Relaxed structures from a DFT study of Co at the Σ5 (210)[001] symmetric tilt grain boundary in fcc Rh

They can include metastable forms and reference structures, such as a clean host or a free molecule. Learned potentials proposed many of the starting structures, and made any amorphous part.

A slab (CoRh149, net moment 10.4 μB), relaxed in r2SCAN with the first 25 atoms held:
150
Lattice="9.5015 -4.2492 0 0 8.4984 0 0 0 37.74" pbc="T T F"
Rh 8.548 -3.457 17.471
Rh 2.847 0.792 17.471
Rh 6.647 0.792 17.471
Rh 0.946 5.041 17.471
Rh 4.747 5.041 17.471
Rh 6.647 -1.758 18.122
Rh 0.947 2.491 18.122
Rh 4.747 2.491 18.122
Rh 8.548 2.491 18.122
Rh 2.847 6.74 18.122
Rh 0.947 0.028 19.313
Rh 4.747 0.028 19.313
Rh 8.548 0.028 19.313
Rh 2.847 4.278 19.313
Rh 6.647 4.278 19.313
Rh 6.647 -1.56 20.485
Rh 0.947 2.688 20.485
Rh 4.747 2.688 20.485
Rh 8.548 2.688 20.485
Rh 2.847 6.938 20.485
Rh 8.548 -3.306 21.118
Rh 2.847 0.943 21.118
Rh 6.647 0.943 21.118
Rh 0.946 5.192 21.118
Rh 4.747 5.192 21.118
Rh 2.845 -0.075 6.493
Rh 6.646 -0.075 6.493
Rh 0.945 4.174 6.493
Rh 4.746 4.174 6.493
Rh 8.546 4.174 6.493
Rh 6.646 -2.635 7.255
Rh 0.945 1.614 7.255
Rh 4.745 1.614 7.255
Rh 8.546 1.614 7.255
Rh 2.845 5.863 7.255
Rh 4.745 -0.954 8.011
Rh 8.545 -0.954 8.011
Rh 2.844 3.295 8.011
Rh 6.645 3.295 8.011
Rh 0.944 7.544 8.011
Rh 8.546 -3.464 8.922
Rh 2.845 0.785 8.922
Rh 6.646 0.785 8.922
Rh 0.945 5.035 8.922
Rh 4.745 5.035 8.922
Rh 6.646 -1.754 9.775
Rh 0.945 2.495 9.775
Rh 4.745 2.495 9.775
Rh 8.546 2.495 9.775
Rh 2.845 6.744 9.775
Rh 0.945 -0.071 10.594
Rh 4.746 -0.071 10.594
Rh 8.547 -0.071 10.594
Rh 2.846 4.179 10.594
Rh 6.646 4.179 10.594
Rh 8.546 -2.623 11.458
Rh 2.845 1.626 11.458
Rh 6.646 1.626 11.458
Rh 0.945 5.875 11.458
Rh 4.746 5.875 11.458
Rh 2.846 -0.931 12.316
Rh 6.647 -0.931 12.316
Rh 0.946 3.318 12.316
Rh 4.747 3.318 12.316
Rh 8.547 3.318 12.316
Rh 0.946 0.76 13.126
Rh 4.746 0.76 13.126
Rh 8.547 0.76 13.126
Rh 2.846 5.01 13.126
Rh 6.647 5.01 13.126
Rh 4.747 -1.781 14.017
Rh 8.547 -1.781 14.017
Rh 2.846 2.468 14.017
Rh 6.647 2.468 14.017
Rh 0.946 6.717 14.017
Rh 2.847 -0.083 14.871
Rh 6.648 -0.082 14.872
Rh 0.947 4.167 14.872
Rh 4.747 4.167 14.872
Rh 8.548 4.167 14.872
Rh 6.647 -2.648 15.67
Rh 0.946 1.601 15.67
Rh 4.747 1.601 15.67
Rh 8.547 1.601 15.67
Rh 2.846 5.85 15.67
Rh 4.747 -0.912 16.567
Rh 8.548 -0.913 16.567
Rh 2.847 3.337 16.567
Rh 6.648 3.337 16.567
Rh 0.947 7.586 16.567
Rh 4.747 -0.756 22.037
Rh 8.549 -0.756 22.038
Rh 2.846 3.493 22.038
Rh 6.648 3.493 22.037
Rh 0.947 7.741 22.037
Rh 6.647 -2.474 22.909
Rh 0.947 1.775 22.908
Rh 4.748 1.776 22.909
Rh 8.549 1.775 22.911
Rh 2.846 6.025 22.911
Rh 2.847 0.091 23.712
Rh 6.649 0.09 23.711
Rh 0.947 4.337 23.719
Rh 4.747 4.34 23.711
Rh 8.548 4.34 23.712
Rh 4.747 -1.617 24.594
Rh 8.545 -1.617 24.594
Rh 2.849 2.632 24.594
Rh 6.647 2.633 24.594
Rh 0.946 6.882 24.596
Rh 0.947 0.939 25.454
Rh 4.748 0.937 25.451
Rh 8.545 0.939 25.456
Rh 2.849 5.188 25.456
Rh 6.647 5.186 25.451
Rh 6.648 -0.751 26.274
Rh 2.845 -0.749 26.272
Rh 0.945 3.502 26.26
Rh 4.745 3.498 26.274
Rh 8.548 3.5 26.272
Rh 8.547 -2.448 27.142
Rh 2.846 1.802 27.142
Rh 6.645 1.807 27.139
Rh 0.946 6.051 27.145
Rh 4.748 6.056 27.138
Rh 0.945 0.119 27.981
Rh 4.748 0.113 27.97
Rh 8.544 0.109 27.981
Rh 2.848 4.359 27.981
Rh 6.644 4.362 27.97
Rh 6.647 -1.597 28.817
Rh 0.946 2.672 28.798
Rh 4.745 2.652 28.817
Rh 8.545 2.66 28.816
Rh 2.847 6.909 28.816
Rh 8.561 -3.329 29.75
Rh 2.83 0.92 29.749
Rh 6.639 0.928 29.713
Rh 0.945 5.147 29.729
Rh 4.753 5.177 29.714
Rh 4.744 -0.762 30.491
Rh 8.543 -0.77 30.491
Rh 2.849 3.48 30.491
Rh 6.648 3.487 30.491
Rh 0.945 7.715 30.476
Co 0.946 1.783 31.143
Rh 6.644 -2.46 31.247
Rh 4.749 1.79 31.247
Rh 8.54 1.785 31.246
Rh 2.853 6.034 31.246

A slab (CoRh149, net moment 12.3 μB), relaxed in r2SCAN with the first 25 atoms held:
150
Lattice="9.5015 -4.2492 0 0 8.4984 0 0 0 37.74" pbc="T T F"
Rh 8.548 -3.457 17.471
Rh 2.847 0.792 17.471
Rh 6.647 0.792 17.471
Rh 0.946 5.041 17.471
Rh 4.747 5.041 17.471
Rh 6.647 -1.758 18.122
Rh 0.947 2.491 18.122
Rh 4.747 2.491 18.122
Rh 8.548 2.491 18.122
Rh 2.847 6.74 18.122
Rh 0.947 0.028 19.313
Rh 4.747 0.028 19.313
Rh 8.548 0.028 19.313
Rh 2.847 4.278 19.313
Rh 6.647 4.278 19.313
Rh 6.647 -1.56 20.485
Rh 0.947 2.688 20.485
Rh 4.747 2.688 20.485
Rh 8.548 2.688 20.485
Rh 2.847 6.938 20.485
Rh 8.548 -3.306 21.118
Rh 2.847 0.943 21.118
Rh 6.647 0.943 21.118
Rh 0.946 5.192 21.118
Rh 4.747 5.192 21.118
Rh 6.645 -0.075 6.493
Rh 2.795 -0.03 6.494
Rh 0.945 4.124 6.488
Rh 4.747 4.174 6.493
Rh 8.598 4.218 6.494
Rh 6.648 -2.634 7.259
Co 0.944 1.614 7.278
Rh 4.743 1.615 7.259
Rh 8.551 1.611 7.257
Rh 2.84 5.861 7.257
Rh 8.553 -0.966 8.009
Rh 4.731 -0.943 8.003
Rh 2.837 3.284 8.008
Rh 6.66 3.306 8.003
Rh 0.945 7.533 8.038
Rh 8.561 -3.454 8.919
Rh 2.831 0.795 8.919
Rh 6.643 0.788 8.922
Rh 0.945 5.027 8.917
Rh 4.748 5.038 8.922
Rh 6.641 -1.76 9.774
Rh 0.946 2.49 9.759
Rh 4.75 2.489 9.774
Rh 8.544 2.493 9.776
Rh 2.848 6.742 9.776
Rh 0.945 -0.07 10.598
Rh 4.749 -0.072 10.6
Rh 8.546 -0.075 10.593
Rh 2.845 4.175 10.593
Rh 6.643 4.178 10.6
Rh 8.549 -2.621 11.457
Rh 2.844 1.629 11.457
Rh 6.648 1.625 11.461
Rh 0.945 5.874 11.459
Rh 4.745 5.875 11.461
Rh 2.846 -0.929 12.316
Rh 6.645 -0.931 12.31
Rh 0.946 3.323 12.33
Rh 4.748 3.318 12.311
Rh 8.547 3.321 12.316
Rh 0.946 0.765 13.127
Rh 4.746 0.762 13.129
Rh 8.544 0.762 13.127
Rh 2.849 5.011 13.127
Rh 6.648 5.011 13.129
Rh 4.747 -1.78 14.018
Rh 8.545 -1.78 14.017
Rh 2.849 2.469 14.017
Rh 6.646 2.469 14.018
Rh 0.946 6.719 14.016
Rh 2.848 -0.081 14.872
Rh 6.648 -0.082 14.873
Rh 0.947 4.167 14.87
Rh 4.748 4.168 14.872
Rh 8.548 4.168 14.872
Rh 6.647 -2.648 15.672
Rh 0.946 1.601 15.673
Rh 4.747 1.601 15.671
Rh 8.547 1.602 15.671
Rh 2.846 5.851 15.671
Rh 4.747 -0.912 16.567
Rh 8.548 -0.912 16.567
Rh 2.848 3.337 16.567
Rh 6.648 3.337 16.567
Rh 0.947 7.586 16.567
Rh 4.747 -0.757 22.038
Rh 8.548 -0.757 22.038
Rh 2.847 3.492 22.038
Rh 6.648 3.492 22.038
Rh 0.947 7.742 22.038
Rh 6.648 -2.474 22.91
Rh 0.947 1.775 22.911
Rh 4.747 1.776 22.91
Rh 8.548 1.775 22.91
Rh 2.847 6.025 22.91
Rh 2.847 0.09 23.712
Rh 6.648 0.09 23.712
Rh 0.947 4.339 23.712
Rh 4.747 4.339 23.712
Rh 8.548 4.339 23.712
Rh 4.747 -1.618 24.595
Rh 8.547 -1.618 24.595
Rh 2.846 2.632 24.595
Rh 6.647 2.632 24.595
Rh 0.946 6.881 24.595
Rh 0.947 0.937 25.454
Rh 4.747 0.937 25.454
Rh 8.548 0.937 25.454
Rh 2.847 5.186 25.454
Rh 6.648 5.186 25.454
Rh 2.846 -0.751 26.271
Rh 6.647 -0.751 26.271
Rh 0.946 3.498 26.271
Rh 4.746 3.498 26.271
Rh 8.547 3.498 26.271
Rh 8.547 -2.447 27.142
Rh 2.846 1.802 27.142
Rh 6.647 1.803 27.142
Rh 0.946 6.052 27.142
Rh 4.747 6.052 27.142
Rh 0.945 0.113 27.978
Rh 4.746 0.113 27.978
Rh 8.547 0.113 27.978
Rh 2.846 4.363 27.978
Rh 6.646 4.363 27.978
Rh 6.646 -1.592 28.814
Rh 0.946 2.657 28.814
Rh 4.746 2.657 28.814
Rh 8.547 2.657 28.814
Rh 2.846 6.906 28.814
Rh 8.546 -3.331 29.727
Rh 2.845 0.919 29.727
Rh 6.646 0.919 29.727
Rh 0.945 5.168 29.727
Rh 4.745 5.168 29.727
Rh 4.746 -0.763 30.49
Rh 8.547 -0.763 30.49
Rh 2.846 3.486 30.49
Rh 6.646 3.486 30.49
Rh 0.945 7.735 30.49
Rh 6.647 -2.457 31.248
Rh 0.946 1.793 31.248
Rh 4.747 1.793 31.248
Rh 8.547 1.793 31.248
Rh 2.846 6.042 31.248
